Relaxed structures from a DFT study of an O vacancy near the interface of Hf0.5Zr0.5O2/SiO2 on Si(001)

They can include metastable forms and reference structures, such as a clean host or a free molecule. Learned potentials proposed many of the starting structures, and made any amorphous part.

A periodic cell (H8Hf34O259Si244Zr32), relaxed in HSE06:
577
Lattice="10.8885 10.8885 0 -10.8885 10.8885 0 1.0861 -0.355 38.0228" pbc="T T T"
O -2.561 8.103 0.221
O -8.029 13.603 0.161
O 2.859 13.603 0.163
O -2.562 18.993 0.22
Si -1.42 9.257 0.274
Si -6.854 14.728 0.296
Si 4.034 14.728 0.298
Si -1.42 20.146 0.272
Si 1.6 1.717 0.422
Si 2.013 7.045 0.382
Si -6.774 9.382 0.441
Si 4.114 9.381 0.443
Si 1.599 12.605 0.425
Si 2.013 17.934 0.38
Si -3.678 6.962 0.508
Si -3.678 17.851 0.506
Si -1.706 3.563 0.629
Si -3.379 12.675 0.585
Si 7.51 12.675 0.586
Si -1.705 14.451 0.627
Si 0.25 8.138 1.555
Si -8.056 10.934 1.631
Si 2.832 10.933 1.633
Si 0.25 19.026 1.554
Si 3.029 5.449 1.726
Si -2.404 10.894 1.724
Si 8.485 10.893 1.723
Si -5.213 13.659 1.669
Si 5.675 13.659 1.671
Si 3.028 16.339 1.726
Si -2.573 5.375 1.813
Si -5.247 8.181 1.758
Si 5.641 8.179 1.759
Si -2.572 16.264 1.81
Si 0.107 2.749 1.862
Si 0.106 13.637 1.864
Si -1.096 6.784 3.005
Si -9.356 9.523 3.006
Si 1.532 9.523 3.009
Si -6.613 12.257 2.988
Si 4.275 12.257 2.99
Si -1.096 17.672 3.003
Si 1.564 4.146 3.075
Si -6.544 6.789 3.135
Si 4.346 6.787 3.136
Si -3.85 9.561 3.058
Si 7.039 9.559 3.057
Si 1.562 15.035 3.076
Si -1.101 1.28 3.199
Si -3.961 4.097 3.168
Si -1.103 12.17 3.201
Si -3.96 14.986 3.164
Si -2.536 2.696 4.444
Si 0.217 5.476 4.447
Si -7.974 8.18 4.393
Si -2.479 8.154 4.378
Si 2.915 8.178 4.394
Si -5.256 10.905 4.393
Si 5.634 10.904 4.392
Si -7.956 13.617 4.386
Si -2.54 13.587 4.445
Si 2.931 13.618 4.387
Si 0.215 16.366 4.449
Si -2.478 19.041 4.378
Si -5.244 5.456 4.544
Si -10.628 10.824 4.502
Si 0.258 10.824 4.504
Si -5.241 16.341 4.545
Si -1.152 4.08 5.779
Si 4.257 4.066 5.811
Si -3.828 6.825 5.81
Si 1.571 6.832 5.787
Si -6.602 9.534 5.768
Si -1.15 9.485 5.804
Si 4.289 9.531 5.768
Si -9.278 12.247 5.794
Si -3.908 12.243 5.788
Si 1.608 12.249 5.794
Si 6.985 12.24 5.787
Si -1.156 14.97 5.78
Si 4.254 14.959 5.811
Si -3.826 17.71 5.81
Si 1.57 17.724 5.787
Si -1.147 20.372 5.803
Si 0.218 2.716 7.136
Si 2.917 5.459 7.139
Si -5.225 8.182 7.142
Si 5.665 8.177 7.142
Si -2.525 10.878 7.117
Si 8.367 10.872 7.118
Si 0.213 13.606 7.136
Si 5.639 13.605 7.146
Si 2.911 16.351 7.141
Si -2.493 5.438 7.169
Si 0.209 8.145 7.172
Si -7.935 10.894 7.171
Si 2.954 10.894 7.166
Si -5.255 13.601 7.157
Si -2.494 16.326 7.176
Si 0.209 19.035 7.176
Si -1.167 1.348 8.478
Si -3.886 4.071 8.5
Si 1.571 4.1 8.491
Si -6.593 6.802 8.494
Si -1.143 6.794 8.545
Si 4.299 6.797 8.496
Si -9.315 9.519 8.51
Si -3.862 9.543 8.504
Si 1.574 9.516 8.504
Si 7.032 9.531 8.504
Si -1.171 12.238 8.48
Si -6.58 12.25 8.547
Si 4.317 12.255 8.53
Si -3.89 14.958 8.506
Si 1.56 14.993 8.493
Si -1.141 17.685 8.55
Si 0.171 10.856 9.832
Si 11.057 10.859 9.84
Si 2.95 13.662 9.839
Si 2.942 2.768 9.862
Si -5.238 5.438 9.86
Si 0.226 5.428 9.882
Si 5.646 5.432 9.871
Si -7.933 8.169 9.868
Si -2.521 8.177 9.877
Si 2.957 8.168 9.864
Si 8.368 8.169 9.891
Si -5.196 10.891 9.89
Si 5.699 10.894 9.871
Si -2.541 13.582 9.86
Si 8.353 13.582 9.854
Si 0.216 16.317 9.897
Si 1.544 1.367 11.106
Si 1.564 12.254 11.077
Si -1.183 4.067 11.183
Si -3.905 6.821 11.21
Si 1.59 6.809 11.223
Si 6.988 6.802 11.225
Si -6.535 9.509 11.226
Si 4.36 9.52 11.204
Si -1.2 14.956 11.2
Si 1.595 17.697 11.23
Si 4.312 4.093 11.285
Si -1.179 9.529 11.271
Si 9.708 9.533 11.28
Si -3.861 12.234 11.297
Si 7.036 12.226 11.283
Si 4.314 14.987 11.266
Si -7.925 10.958 12.421
Si 2.974 10.963 12.405
Si 0.172 13.523 12.438
Si 0.143 2.634 12.476
Si -2.515 5.479 12.519
Si 2.958 5.504 12.621
Si 0.228 8.166 12.583
Si 5.682 8.163 12.641
Si 5.678 13.602 12.63
Si -2.548 16.335 12.574
Si 2.978 16.395 12.623
Si 0.224 19.051 12.585
Si -5.212 8.145 12.667
Si -2.555 10.839 12.707
Si 8.332 10.843 12.721
Si -5.212 13.605 12.669
Si 1.514 4.034 13.72
Si 1.536 14.916 13.697
Si -9.222 9.587 13.766
Si 1.675 9.596 13.751
Si -3.838 4.131 13.914
Si -1.158 6.812 13.928
Si -6.615 12.196 13.943
Si -1.101 12.198 13.944
Si 4.29 12.196 13.925
Si -1.153 17.687 13.926
Si 9.746 12.206 14.006
Si -3.87 15 14.029
Si 4.254 6.908 14.062
Si 4.264 17.762 14.117
Si -3.886 9.47 14.156
Si 7.009 9.457 14.159
Si 2.611 2.515 15.078
Si 0.023 5.167 15.079
Si 2.632 13.404 15.061
Si 0.059 16.056 15.058
Si 0.558 0.17 15.186
Si -2.236 3.006 15.218
Si -7.603 8.763 15.242
Si 3.288 8.771 15.226
Si -5.789 10.394 15.239
Si 5.106 10.394 15.23
Si 0.574 11.067 15.173
Si -2.156 13.854 15.2
Si -4.956 5.683 15.297
Si 5.86 5.751 15.323
Si -2.649 7.844 15.465
Si 8.254 7.818 15.471
O 1.562 1.382 15.607
O 1.576 12.281 15.594
O -1.081 4.085 15.689
O -1.032 14.965 15.665
O 7.067 6.748 15.78
O -3.819 6.754 15.766
H 0.853 16.675 16.141
H 0.809 5.795 16.161
O 3.017 3.331 16.421
O 3.065 14.218 16.395
O -2.712 13.117 16.546
O 7.892 13.308 16.545
O 0.345 10.26 16.584
H -5.504 10.819 16.639
H 5.384 10.825 16.63
O 0.331 21.137 16.594
O 5.128 5.372 16.726
O 2.516 8.664 16.701
O 5.417 15.94 16.698
O 2.515 19.557 16.718
O -1.941 18.947 16.948
O -1.982 8.118 16.95
Si 1.306 9.361 17.552
Si 1.308 20.262 17.567
Si 2.556 3.397 17.968
O -0.876 5.942 17.982
Si 2.7 14.232 17.967
O -4.356 14.495 17.979
O -0.765 16.801 18.007
O 1.023 3.986 18.084
Si -2.975 13.649 18.05
Si 7.639 13.826 18.073
Si 5.61 15.243 18.142
Si 5.314 4.657 18.153
Si -1.102 7.53 18.193
O 0.346 8.242 18.208
O 1.204 14.907 18.16
Si -1.062 18.382 18.202
O 0.36 19.147 18.247
O -1.767 3.549 18.507
O 2.671 12.728 18.531
O -1.574 14.37 18.503
O 3.818 4.206 18.632
Si -0.441 4.516 18.636
O -8.254 12.81 18.595
O 4.062 14.881 18.611
O 1.967 10.23 18.744
O -8.908 10.276 18.727
Si -0.29 15.391 18.671
O -3.384 12.438 19.012
O 7.248 12.577 19.026
O -4.77 5.409 19.278
O 5.888 5.618 19.325
Si 2.072 11.638 19.541
O -1.855 7.784 19.635
Si -8.834 11.667 19.558
O -1.863 18.618 19.62
O 0.552 1.262 19.938
O 0.575 12.16 19.917
O -4.23 10.126 20.007
O 6.61 10.18 19.994
O -0.199 4.766 20.205
O -0.129 15.647 20.249
Si -3.344 11.472 20.292
Si 7.447 11.56 20.265
O 9.053 11.287 20.378
O -1.755 11.158 20.486
Si -4.519 16.139 20.83
Si -4.49 5.202 20.855
O -7.959 11.516 20.901
O 2.944 11.513 20.889
Si -0.555 1.072 21.071
Si -0.49 11.939 21.085
O -3.064 15.5 21.089
O -3.06 4.587 21.248
Si -1.674 8.033 21.232
Si -1.675 18.905 21.211
Hf -4.892 8.841 21.328
Hf 6.002 8.863 21.315
O -4.545 6.707 21.474
O 6.363 6.722 21.528
O -5.595 15.097 21.488
O 5.277 15.088 21.486
O -0.492 19.865 21.541
O -0.505 8.991 21.612
O 3.268 5.802 21.72
O -3.803 12.131 21.683
O 7.042 12.172 21.693
O 3.261 16.691 21.711
Zr -1.167 15.39 21.838
O -0.856 2.459 21.921
Zr -1.133 4.512 21.859
O -6.743 8.283 21.936
O 4.165 8.28 21.939
O -0.854 13.326 21.913
O -3.028 8.597 22.039
O 7.872 8.619 22.011
O -1.537 6.637 22.097
O -1.549 17.52 22.1
O 2.87 3.191 22.221
O 1.571 7.736 22.191
O 2.852 14.081 22.212
Si 3.889 15.3 22.245
O 1.555 18.614 22.189
Si 3.904 4.413 22.251
Si 3.035 7.23 22.422
O 0.163 11.205 22.376
O 10.913 11.181 22.373
Si 3.021 18.116 22.418
O -5.47 10.302 22.618
O 5.444 10.291 22.628
Hf -7.74 11.97 22.81
Hf 3.133 11.974 22.804
Zr 0.678 20.15 23.134
O 0.417 4.842 23.193
Zr 0.703 9.263 23.158
O 0.392 15.708 23.189
Zr -3.295 6.661 23.344
O -8.323 10.011 23.303
O 2.598 10.009 23.315
Zr -3.304 17.568 23.359
Hf -4.301 11.777 23.574
Hf 6.578 11.786 23.583
O 4.876 12.85 23.62
O -5.989 12.858 23.616
O 1.57 1.848 23.726
O 1.591 12.75 23.769
O 3.847 4.638 23.905
O -4.417 5.058 23.872
O 3.841 15.529 23.898
O -4.417 15.949 23.871
Hf -0.465 1.578 23.983
O -2.019 4.908 23.987
Hf -0.45 12.475 23.981
O -2.476 12.91 24.041
O 8.404 12.902 24.048
O -2.034 15.801 23.967
O 3.352 7.245 24.093
O -5.007 7.643 24.073
O 5.886 7.647 24.109
O 3.343 18.133 24.088
Hf 1.852 3.854 24.222
Zr -6.453 9.235 24.159
Zr 4.447 9.235 24.174
Hf 1.846 14.756 24.225
O 0.586 7.865 24.717
O 0.578 18.756 24.701
Zr -0.457 6.06 24.791
O -2.176 7.467 24.827
O -0.259 10.673 24.792
O 10.637 10.668 24.798
Zr -0.465 16.951 24.774
O -2.168 18.371 24.831
O -4.652 10.191 24.939
Hf 5.045 5.962 25.044
O 6.236 10.198 24.952
Hf 5.043 16.855 25.038
O -7.181 11.247 25.106
O 3.709 11.247 25.134
Zr -3.376 14.544 25.071
Zr 7.509 14.546 25.072
O 0.121 3.098 25.304
O 0.112 13.987 25.31
O 1.391 5.51 25.508
O 1.382 16.407 25.495
O -4.307 12.604 25.573
O 6.568 12.616 25.576
Zr -6.342 13.116 25.772
Zr 4.535 13.118 25.781
O 2.709 3.029 25.939
O 2.704 13.936 25.951
O -5.299 14.941 25.978
O 5.585 14.95 25.98
Hf 2.154 7.347 26.069
O -7.187 8.803 26.07
O 3.705 8.8 26.083
Hf 2.146 18.241 26.058
O -4.192 6.306 26.381
O 6.707 6.295 26.383
O 3.764 6.073 26.57
O -2.262 9.776 26.581
O 8.624 9.781 26.588
O 3.757 16.967 26.562
O -1.099 6.03 26.664
O -1.101 16.916 26.654
Hf -2.586 7.605 26.838
Hf 8.305 7.606 26.84
Hf -0.353 10.468 26.84
Hf 10.534 10.47 26.84
Zr -4.058 10.661 26.811
Zr 6.827 10.661 26.823
O 1.466 0.806 26.924
O 1.271 9.147 26.935
O 1.465 11.693 26.924
O 1.269 20.036 26.929
O -2.902 3.779 26.971
Zr -7.864 10.498 26.963
Zr 3.025 10.496 26.974
O -2.9 14.662 26.971
O -0.947 1.498 27.12
O -0.948 12.381 27.122
Hf 0.928 2.744 27.209
Hf 0.928 13.631 27.213
O -6.177 11.797 27.391
O 4.711 11.806 27.405
O -4.362 8.829 27.627
O 6.529 8.824 27.629
Zr -4.393 4.951 27.948
Zr -4.387 15.834 27.952
O 1.903 6.903 28.111
O -0.928 7.942 28.109
O 1.893 17.789 28.102
O -0.926 18.83 28.104
O -3.615 12.052 28.235
O 7.276 12.057 28.237
O -0.498 3.948 28.264
O -0.5 14.834 28.264
O 2.25 3.785 28.385
O 2.245 14.677 28.39
Hf -2.013 13.418 28.458
Hf 8.876 13.423 28.457
O -5.972 14.565 28.506
O 4.913 14.569 28.506
Zr 3.355 5.496 28.558
O -2.868 6.197 28.604
Zr 3.349 16.388 28.554
O -2.861 17.082 28.606
Hf -0.935 5.889 28.823
Hf -0.929 16.776 28.817
O -5.688 6.425 28.911
O 5.207 6.42 28.916
O -8.115 9.725 28.943
O -0.271 10.354 28.93
O 10.617 10.353 28.932
O 2.768 9.728 28.957
Zr 0.821 19.424 29.05
Zr 0.819 8.535 29.054
Zr -5.28 12.792 29.267
Zr 5.608 12.799 29.266
O 0.913 1.889 29.437
O 0.916 12.776 29.438
Hf 5.78 8.348 29.464
Hf -5.111 8.353 29.461
O -3.592 14.372 29.481
O 7.295 14.376 29.481
O -5.483 10.483 29.703
O 5.409 10.479 29.699
O -7.151 12.407 29.959
O 3.741 12.409 29.965
O 0.181 6.952 30.194
O 0.181 17.843 30.192
Hf 2.358 2.979 30.277
O -1.635 12.777 30.341
O 9.253 12.779 30.34
Hf 2.359 13.869 30.278
O 2.903 5.108 30.444
O 2.905 16 30.442
O -3.51 8.227 30.462
O 7.383 8.226 30.462
Hf -7.278 10.378 30.587
Hf 3.619 10.38 30.592
Zr -0.003 11.393 30.657
Zr 10.885 11.394 30.656
O -1.338 4.674 30.829
O -1.336 15.561 30.829
O -6.464 8.496 30.973
O 4.429 8.495 30.977
O 0.889 9.375 30.968
O 0.902 20.265 30.964
O -5.041 13.409 31.329
O 5.849 13.41 31.331
Zr -2.966 14.153 31.486
Zr 7.921 14.153 31.486
O 1.972 0.869 31.677
O 1.062 3.702 31.73
O 1.97 11.756 31.679
O 1.063 14.592 31.73
Si -0.301 4.513 32.046
Si -3.167 8.434 32.023
Si 7.724 8.433 32.024
Si -0.3 15.403 32.045
O 3.508 3.392 32.142
O 3.509 14.283 32.143
O -3.801 4.96 32.177
Hf 0.279 7.878 32.226
O -3.801 15.847 32.175
Hf 0.282 18.768 32.223
O 2.409 7.227 32.339
O -1.708 7.876 32.279
O 2.41 18.118 32.339
O -1.704 18.767 32.279
O -3.41 9.982 32.394
O 7.478 9.98 32.395
O -1 11.025 32.371
O 9.888 11.022 32.369
Zr 2.521 5.198 32.55
Zr 2.522 16.089 32.548
Si -6.056 13.503 32.601
Si 4.832 13.503 32.602
O 0.351 5.829 32.7
O -3.072 12.621 32.718
O 7.817 12.62 32.718
O 0.352 16.72 32.698
O -7.663 9.858 32.77
O 3.226 9.857 32.771
O -4.364 7.624 32.856
O 6.527 7.621 32.856
O 4.755 5.981 33.046
Hf -6.817 7.975 33.036
Hf 4.071 7.972 33.037
Si -2.472 11.161 33.014
Si 8.417 11.16 33.014
O -6.621 12.024 32.979
O 4.266 12.024 32.978
O 4.754 16.87 33.045
Si -8.13 11.38 33.069
Si 2.757 11.378 33.071
O -1.095 3.608 33.169
Si -4.49 5.974 33.193
Si 6.399 5.972 33.193
O -1.093 14.498 33.169
O -5.458 14.217 33.939
O 5.43 14.215 33.941
O 0.304 8.723 34.021
O 0.306 19.613 34.019
O 1.935 0.795 34.389
O 1.935 11.681 34.392
O 2.452 5.243 34.504
O 2.453 16.132 34.502
O -3.684 5.863 34.605
O -2.626 10.975 34.634
O 8.264 10.975 34.634
O -3.682 16.748 34.603
Si -0.885 3.448 34.825
Si -0.884 14.336 34.825
O 3.43 7.653 34.899
O 3.431 18.543 34.898
O 0.637 2.891 35.178
O 0.637 13.778 35.178
O -1.613 7.468 35.346
O -2.075 13.402 35.345
O 8.813 13.402 35.346
O -1.611 18.356 35.343
O 3.494 2.54 35.427
O -1.245 4.916 35.385
O 3.494 13.427 35.428
O -1.243 15.804 35.386
Si 1.968 1.952 35.533
Si 2.464 6.494 35.529
Si -0.123 8.15 35.456
Si 1.968 12.839 35.535
Si -5.771 13.692 35.466
Si 5.118 13.69 35.468
Si 2.465 17.383 35.528
Si -0.122 19.039 35.454
Si -2.389 6.068 35.574
O -4.674 12.478 35.605
O 6.215 12.477 35.606
Si -2.387 16.956 35.573
Si -3.065 12.148 35.651
Si 7.824 12.148 35.652
O 0.957 7.007 35.823
O 0.958 17.896 35.822
O -0.077 9.225 36.703
O -5.449 14.688 36.717
O 5.44 14.686 36.719
O -0.077 20.114 36.701
O 1.885 1.253 36.993
O 2.89 5.92 36.989
O 1.885 12.141 36.995
O 2.891 16.808 36.987
O -3.011 6.002 37.071
O -3.011 16.892 37.069
O -2.729 11.694 37.153
O 8.16 11.694 37.154
H -0.146 3.63 37.319
H -5.041 9.6 37.254
H 5.848 9.6 37.257
H -0.142 14.517 37.318
O -6.774 7.898 37.991
O 4.114 7.898 37.992
